Relaxed point defects in Cd2Sb2O7 (Fd-3m)

Each is one defect in a periodic cell, named by the atoms that it adds and removes. Nearby atoms may have rearranged, and its site needn't be the most stable one. Unless it was free, the lattice is the bulk crystal's, which may come from another functional.

Na in place of one Cd atom (Cd15NaO56Sb16, charge +1), loosely relaxed in r2SCAN:
88
Lattice="0 10.2985 0 -10.2985 0 0 0 0 10.2985" pbc="T T T"
Sb -5.165 0.018 0.006
Sb -2.558 2.579 0.007
Sb -10.287 5.145 0.012
O -1.274 3.866 0.793
O -6.409 8.983 0.77
O -9.105 8.585 1.192
O -5.995 1.321 1.275
O -1.759 1.339 1.329
O -3.864 3.337 1.277
O -9.013 4.274 1.288
O -0.7 6.448 1.298
O -7.029 6.468 1.277
O -3.85 6.462 1.272
O -3.889 9.602 1.308
O -8.968 10.07 1.33
O -6.452 3.872 1.778
O -1.348 8.984 1.836
Sb -2.57 0.025 2.571
Sb -5.153 2.6 2.557
Sb -7.742 5.154 2.556
Cd -2.619 5.197 2.589
Cd -5.107 7.713 2.58
Sb -0.062 7.749 2.616
Cd -0.183 2.696 2.715
Cd -7.46 10.275 2.84
O -3.881 1.305 3.31
O -9.018 6.47 3.268
O -6.451 1.851 3.848
O -8.52 3.874 3.847
O -4.421 3.884 3.847
O -6.455 5.891 3.842
O -1.278 0.801 3.854
O -1.309 6.956 3.879
O -9.529 8.985 3.888
O -3.309 9.046 3.876
O -1.391 3.97 3.959
O -6.301 8.919 3.996
O -9.024 1.323 4.301
O -3.877 6.463 4.392
Sb -10.292 0.019 5.132
Sb -7.741 2.601 5.145
Sb -5.158 5.169 5.139
Cd -2.605 2.61 5.198
Cd -0.029 5.194 5.202
Cd -7.717 7.713 5.19
Sb -2.581 7.741 5.157
Cd -5.077 10.287 5.22
O -6.451 3.884 5.877
O -1.275 9.027 5.858
O -6.987 1.306 6.417
O -0.714 1.302 6.433
O -9.02 3.337 6.434
O -3.867 4.414 6.43
O -1.833 6.441 6.434
O -9.025 6.462 6.448
O -5.905 6.464 6.419
O -3.859 8.495 6.439
O -8.989 9.602 6.408
O -3.836 1.303 6.461
O -1.279 3.868 6.989
O -6.422 9.046 6.989
Sb -7.727 0.025 7.728
Sb -10.292 2.579 7.74
Cd -5.099 2.61 7.692
Cd -7.708 5.198 7.678
Sb -2.57 5.157 7.728
Sb -5.141 7.742 7.717
Cd -0.03 7.731 7.715
Cd -2.579 10.288 7.719
O -8.969 1.339 8.536
O -3.865 6.441 8.464
O -6.338 3.971 8.906
O -1.431 8.884 8.867
O -6.443 0.8 9.02
O -1.282 1.838 9.017
O -9.505 3.865 9.026
O -3.31 3.868 9.019
O -1.274 5.865 9.025
O -6.421 6.957 8.987
O -8.463 8.986 8.951
O -4.439 9.027 9.023
O -3.865 1.302 9.584
O -9.001 6.449 9.599
Cd -7.581 2.694 10.114
Na -0.218 10.263 10.079
Sb -7.682 7.75 10.235
Cd -5.096 5.195 10.269
Cd -2.583 7.731 10.267

Na in place of one Cd atom (Cd15NaO56Sb16, charge +3, atomic moments summing to 1.6 μB), loosely relaxed in r2SCAN:
88
Lattice="0 10.2985 0 -10.2985 0 0 0 0 10.2985" pbc="T T T"
Sb -2.746 2.745 0.016
Cd -2.658 7.673 0.053
O -1.406 3.973 0.709
O -6.385 8.984 0.728
O -6.973 6.4 1.247
O -0.749 6.52 1.208
O -3.766 9.606 1.185
O -5.92 1.264 1.291
O -3.958 3.408 1.322
O -9.088 4.387 1.305
O -3.898 6.421 1.298
O -8.937 8.495 1.284
O -1.748 1.466 1.352
O -8.852 1.446 1.468
O -1.22 9.095 1.745
O -6.518 3.796 1.819
Sb -10.274 7.765 2.526
Sb -5.197 2.554 2.588
Sb -7.739 5.149 2.551
Cd -2.595 5.198 2.597
Cd -5.159 7.68 2.568
Cd -7.634 10.182 2.626
Sb -2.559 10.241 2.584
Cd -0.012 2.709 2.717
O -3.802 1.313 3.23
O -9.018 6.45 3.288
O -8.478 3.856 3.842
O -6.438 5.881 3.833
O -1.284 7.012 3.789
O -9.534 9.05 3.83
O -3.333 8.981 3.832
O -1.313 0.762 3.883
O -6.449 1.747 3.87
O -4.434 3.822 3.873
O -1.335 3.926 3.921
O -6.38 8.956 3.878
O -9.073 1.342 4.424
O -3.845 6.416 4.372
Sb -7.71 2.579 5.125
Cd -2.627 2.603 5.133
Cd -10.262 5.23 5.057
Sb -5.149 5.153 5.128
Cd -7.689 7.711 5.124
Sb -2.558 7.695 5.114
Cd -5.162 10.277 5.137
Sb -0.005 10.29 5.154
O -6.43 3.86 5.877
O -1.281 8.983 5.899
O -3.928 1.321 6.375
O -8.999 3.422 6.379
O -3.845 4.423 6.417
O -8.946 6.407 6.367
O -1.758 6.375 6.36
O -5.874 6.452 6.416
O -3.834 8.467 6.4
O -9.008 9.532 6.418
O -7.047 1.338 6.486
O -0.776 1.22 6.557
O -6.416 9.049 6.956
O -1.421 3.641 7.179
Sb -10.161 2.59 7.623
Cd -10.198 7.643 7.618
Cd -2.73 10.279 7.558
Cd -5.202 2.603 7.669
Cd -7.647 5.212 7.678
Sb -2.568 5.182 7.694
Sb -5.136 7.75 7.696
Sb -7.744 10.283 7.725
O -3.794 6.521 8.447
O -9.098 1.237 8.532
O -1.443 8.882 8.812
O -1.23 5.937 8.925
O -4.374 9.088 8.946
O -6.498 0.765 9.037
O -6.43 3.916 8.957
O -3.409 3.952 8.987
O -6.395 6.986 8.991
O -8.488 8.952 8.965
O -9.628 3.735 9.092
O -3.91 1.394 9.518
O -8.965 6.384 9.512
O -1.325 1.307 10.173
Cd -7.65 2.67 10.233
Sb -5.152 0.02 10.272
Cd -5.207 5.213 10.281
Sb -0.015 5.173 10.276
Sb -7.697 7.709 10.271
Na -10.038 10.067 10.29

Na in place of one Cd atom (Cd15NaO56Sb16, charge +2, atomic moments summing to 0.8 μB), relaxed in r2SCAN:
88
Lattice="0 10.2985 0 -10.2985 0 0 0 0 10.2985" pbc="T T T"
Sb -5.16 0.017 0.006
Sb -2.563 2.582 0.002
Sb -10.288 5.145 0.011
Cd -2.649 7.661 0.071
O -1.275 3.864 0.779
O -6.401 8.979 0.751
O -9.073 8.583 1.224
O -5.984 1.312 1.279
O -1.751 1.33 1.31
O -3.867 3.331 1.273
O -9.017 4.274 1.283
O -3.9 6.413 1.326
O -7.036 6.458 1.271
O -0.717 6.457 1.287
O -3.871 9.584 1.295
O -8.969 10.052 1.327
O -6.457 3.862 1.782
O -1.35 8.975 1.792
Sb -2.564 0.024 2.565
Sb -5.151 2.598 2.559
Sb -7.743 5.147 2.555
Cd -2.625 5.174 2.611
Cd -5.132 7.705 2.603
Sb -0.063 7.747 2.616
Cd -0.171 2.683 2.709
Cd -7.466 10.293 2.834
O -3.869 1.306 3.302
O -9.024 6.461 3.261
O -1.267 0.787 3.844
O -8.518 3.863 3.842
O -4.417 3.887 3.849
O -6.455 5.894 3.842
O -6.44 1.846 3.858
O -1.376 3.962 3.948
O -1.307 6.967 3.888
O -9.547 8.981 3.896
O -3.294 9.053 3.881
O -6.308 8.932 3.99
O -9.019 1.314 4.312
O -3.871 6.474 4.412
Sb -10.292 0.018 5.138
Sb -7.739 2.598 5.147
Sb -5.155 5.175 5.142
Cd -5.098 0.004 5.2
Cd -2.613 2.636 5.174
Cd -0.016 5.173 5.179
Cd -7.695 7.705 5.166
Sb -2.574 7.752 5.167
O -6.448 3.887 5.88
O -1.278 9.038 5.919
O -6.995 1.305 6.428
O -0.734 1.3 6.436
O -3.884 1.358 6.414
O -9.023 3.331 6.432
O -3.86 4.436 6.437
O -8.972 6.414 6.398
O -5.885 6.474 6.425
O -9.003 9.585 6.425
O -1.807 6.475 6.464
O -3.831 8.528 6.466
O -1.274 3.883 6.992
O -6.417 9.052 7.004
Sb -7.733 0.024 7.733
Cd -2.644 0.093 7.656
Sb -10.295 2.583 7.735
Cd -5.124 2.636 7.684
Cd -7.687 5.174 7.672
Sb -2.564 5.169 7.734
Cd -10.225 7.662 7.651
Sb -5.132 7.751 7.723
O -8.987 1.33 8.545
O -3.835 6.474 8.489
O -1.456 8.855 8.844
O -6.35 3.961 8.921
O -8.506 8.974 8.947
O -6.454 0.786 9.031
O -1.309 1.81 8.989
O -9.519 3.863 9.024
O -3.306 3.882 9.023
O -1.27 5.915 9.028
O -6.412 6.966 8.989
O -4.381 9.037 9.021
O -3.861 1.298 9.563
O -9.013 6.458 9.581
Na -0.198 0.038 10.1
Cd -7.589 2.681 10.126
Sb -7.681 7.746 10.234
Cd -5.12 5.171 10.283
